Relaxed structures from a DFT study of one Rh atom on free-standing monolayer 1H-MoS2 with Nb in place of one Mo

They can include metastable forms and reference structures, such as a clean host or a free molecule. Learned potentials proposed many of the starting structures, and made any amorphous part.

A slab (Mo26NbRhS54), relaxed in r2SCAN+rVV10:
82
Lattice="14.2758 8.2421 0 -14.2758 8.2421 0 0 0 17" pbc="T T F"
Rh -1.593 2.754 6.253
S 0.05 1.814 7.568
S -4.779 4.577 7.597
S 1.606 4.592 7.594
S 4.764 4.568 7.618
S -1.593 4.664 7.555
S -9.509 7.306 7.62
S -6.353 7.317 7.619
S -3.189 7.333 7.614
S 0.01 7.337 7.614
S 3.178 7.327 7.619
S 6.339 7.309 7.619
S 9.492 7.285 7.611
S 11.031 10.016 7.553
S -11.086 10.058 7.615
S -7.932 10.057 7.623
S -4.771 10.058 7.624
S -1.591 10.06 7.623
S 1.589 10.065 7.626
S 4.757 10.059 7.623
S 7.911 10.059 7.613
S -6.355 12.797 7.623
S -3.188 12.784 7.62
S 0 12.794 7.626
S 3.179 12.792 7.625
S 6.336 12.806 7.619
S -1.625 15.507 7.582
S 1.626 15.512 7.598
Mo -1.593 2.747 9.143
Mo 1.599 2.771 9.149
Mo 11.089 8.207 9.15
Mo -4.768 2.752 9.151
Mo -6.351 5.482 9.169
Mo -3.198 5.487 9.155
Mo 0.016 5.49 9.152
Mo 3.176 5.493 9.168
Mo 6.342 5.48 9.179
Mo -11.09 8.225 9.17
Mo -7.932 8.225 9.18
Mo -4.769 8.229 9.178
Mo -1.591 8.227 9.171
Mo 1.59 8.235 9.178
Mo 4.761 8.23 9.18
Mo 7.925 8.225 9.169
Mo -9.517 10.978 9.175
Mo -6.353 10.971 9.184
Mo -3.185 10.964 9.182
Mo -0.003 10.969 9.182
Mo 3.178 10.97 9.185
Mo 6.341 10.975 9.177
Mo -4.77 13.709 9.177
Mo -1.603 13.697 9.172
Mo 1.595 13.699 9.18
Mo 4.759 13.718 9.181
Nb -0.014 16.442 9.161
S -0.013 1.863 10.71
S -4.762 4.564 10.723
S -1.592 4.561 10.688
S 1.587 4.579 10.723
S 4.753 4.568 10.732
S -9.517 7.311 10.735
S -6.35 7.306 10.735
S -3.178 7.306 10.726
S -0.001 7.308 10.724
S 3.174 7.315 10.735
S 6.347 7.313 10.734
S 9.511 7.309 10.724
S -11.115 10.064 10.716
S -7.94 10.057 10.738
S -4.769 10.053 10.741
S -1.592 10.05 10.736
S 1.585 10.059 10.741
S 4.765 10.057 10.741
S 7.94 10.063 10.722
S 11.113 10.063 10.681
S -6.353 12.803 10.739
S -3.185 12.793 10.736
S -0.007 12.802 10.733
S 3.178 12.798 10.742
S 6.347 12.806 10.735
S -1.629 15.528 10.746
S 1.613 15.534 10.747
